Relaxed surfaces of Ba6ThO8 (Fm-3m)

Miller indices refer to the conventional cell with roughly a = 11.0 Å. A slab's termination, or an adsorbate's site, needn't be the most stable one. Unless it was free, the lattice is the bulk crystal's, which may come from another functional.

A (111) slab (24 Ba, 32 O and 4 Th atoms), relaxed in r2SCAN:
60
Lattice="7.7708 0 0 0 13.4595 0 0 0 28.4897" pbc="T T F"
Ba 3.803 9.047 8.112
Ba 5.805 12.681 8.148
Ba 5.996 5.61 8.226
O 4.231 7.012 9.326
O 5.437 10.455 9.338
O 7.49 13.308 9.623
O 2.349 10 9.738
O 5.958 3.812 9.778
O 7.564 6.485 9.847
O 4.098 13.223 9.764
O 1.759 3.497 10.089
Ba 1.909 1.063 10.565
Ba 0.091 11.137 10.946
Ba 1.887 7.728 11.037
Th 3.91 11.239 11.046
Th 0.008 4.471 11.124
Ba 3.799 4.466 11.139
Ba 5.888 1.182 11.231
Ba 5.784 7.774 11.35
O 2.227 12.131 12.271
O 3.921 9.371 12.428
O 5.569 12.081 12.39
O 7.641 2.635 12.488
O 1.593 5.507 12.483
O 6.153 5.501 12.544
O 0.079 8.949 12.637
O 3.878 2.268 12.652
Ba 3.871 0.055 14.137
Ba 1.843 3.192 14.163
Ba 2.019 9.992 14.208
Ba 5.729 3.538 14.327
Ba 5.904 10.197 14.282
Ba 7.756 6.675 14.352
O 7.764 4.462 15.838
O 2.268 1.228 15.945
O 3.964 11.241 15.852
O 5.478 1.223 16.007
O 3.756 4.095 16.002
O 1.683 8.108 16.099
O 0.035 10.819 16.062
O 6.113 8.058 16.219
Ba 1.899 12.415 17.14
Ba 2.003 5.547 17.259
Th 3.894 2.258 17.366
Ba 7.685 2.264 17.35
Th 0.024 8.95 17.443
Ba 3.976 9.052 17.544
Ba 5.772 12.461 17.453
Ba 5.794 5.666 17.925
O 5.645 3.233 18.401
O 3.678 0.245 18.642
O 2.072 2.917 18.711
O 0.213 6.967 18.726
O 6.234 10.19 18.752
O 3.604 6.881 18.866
O 1.552 9.734 19.151
O 0.346 13.177 19.163
Ba 2.111 1.119 20.263
Ba 1.919 7.508 20.342
Ba 7.688 11.143 20.378

A (110) slab (18 Ba, 24 O and 3 Th atoms), relaxed in r2SCAN:
45
Lattice="7.7708 0 0 0 10.9896 0 0 0 27.4562" pbc="T T F"
Ba 6.036 2.778 8.203
Ba 1.735 8.212 8.203
O 6.032 0.47 8.36
O 1.739 10.519 8.36
Ba 3.885 0 9.661
Th 0 0 9.795
O 4.175 2.897 9.868
O 3.596 8.093 9.868
O 7.632 2.358 9.998
O 0.139 8.632 9.998
Ba 3.885 5.495 10.082
O 1.614 0.166 11.493
O 6.156 10.824 11.493
Ba 1.866 2.78 11.571
Ba 5.905 8.21 11.571
Ba 5.729 2.533 11.972
O 2.276 5.52 12.019
O 5.495 5.47 12.019
Ba 2.041 8.457 11.972
Ba 0 0 13.728
O 0 2.788 13.728
O 3.885 3.19 13.728
Ba 0 5.495 13.728
Th 3.885 5.495 13.728
O 3.885 7.8 13.728
O 0 8.202 13.728
O 2.276 5.47 15.437
O 5.495 5.52 15.437
Ba 2.041 2.533 15.485
Ba 5.729 8.457 15.485
Ba 5.905 2.78 15.885
Ba 1.866 8.21 15.885
O 6.156 0.166 15.963
O 1.614 10.824 15.963
Ba 3.885 5.495 17.374
O 0.139 2.358 17.459
O 7.632 8.632 17.459
O 3.596 2.897 17.588
O 4.175 8.093 17.588
Th 0 0 17.662
Ba 3.885 0 17.795
O 1.739 0.47 19.096
O 6.032 10.519 19.096
Ba 1.735 2.778 19.254
Ba 6.036 8.212 19.254

A (210) slab (30 Ba, 40 O and 5 Th atoms), relaxed in r2SCAN with the first 29 atoms held:
75
Lattice="10.9896 0 0 -5.4948 12.2868 0 0 0 27.4096" pbc="T T F"
Ba 2.747 3.686 11.77
Ba 8.242 3.686 11.77
O -2.336 9.829 11.77
Th 0 9.829 11.77
O 2.336 9.829 11.77
O 0 3.502 12.138
O 0 11.919 12.815
Ba 2.747 0 12.999
Ba 8.242 0 12.999
O -2.747 6.143 12.999
Ba 0 6.143 12.999
O 2.747 6.143 12.999
Ba 5.495 6.143 12.999
O 0 0.368 13.182
O 0 8.785 13.86
Th 0 2.457 14.227
O 2.336 2.457 14.227
O 8.653 2.457 14.227
Ba -2.747 8.601 14.227
Ba 2.747 8.601 14.227
O 5.495 8.417 14.595
O 0 4.547 15.272
Ba 2.747 4.915 15.456
Ba 8.242 4.915 15.456
O -2.747 11.058 15.456
Ba 0 11.058 15.456
O 2.747 11.058 15.456
Ba 5.495 11.058 15.456
O 5.495 5.282 15.64
Ba 2.417 2.795 8.143
Ba 8.573 2.795 8.143
Ba 5.495 8.737 8.108
Ba 0 8.78 8.172
O 5.495 2.82 8.331
O 0 2.495 8.375
O -2.702 8.807 8.351
O 2.702 8.807 8.351
O 5.495 10.867 9.191
Th 5.495 4.801 9.302
O 3.2 4.804 9.41
O 7.79 4.804 9.41
Ba -2.927 10.981 9.488
Ba 2.927 10.981 9.488
O 0 10.834 9.635
O 5.495 6.973 10.062
Ba 5.495 1.185 10.328
O 2.743 1.37 10.359
O 8.246 1.37 10.359
Ba -2.703 7.263 10.354
Ba 2.703 7.263 10.354
Ba 0 1.146 10.486
O 0 7.797 10.588
O 5.495 3.931 11.344
O 0 1.364 16.324
Ba 2.721 1.315 16.791
Ba 8.269 1.315 16.791
O -3.133 7.409 16.801
O 3.133 7.409 16.801
Th 5.495 7.393 16.763
O 5.495 1.057 17.203
O 5.495 9.554 17.565
Ba 5.495 3.821 17.832
O 2.727 3.886 17.816
O 8.262 3.886 17.816
Ba -2.849 9.907 17.885
Ba 2.849 9.907 17.885
Ba 0 3.556 17.964
O 0 10.293 18.002
O 5.495 6.133 18.66
O -2.159 12.15 18.866
O 2.159 12.15 18.866
Ba -2.469 6.106 18.973
Ba 2.469 6.106 18.973
Th 0 12.161 19.045
O 0 5.706 19.095
